Relaxed structures: bilayer OsOCl2

The layers stand free in vacuum.

One layer alone (2 Cl, 1 O and 1 Os atoms), relaxed in r2SCAN+rVV10:
4
Lattice="3.5752 0 0 0 3.6828 0 0 0 25.92" pbc="T T F"
Cl 0 1.856 14.142
O 1.788 0.015 15.732
Os 1.788 1.856 15.732
Cl 0 1.856 17.321
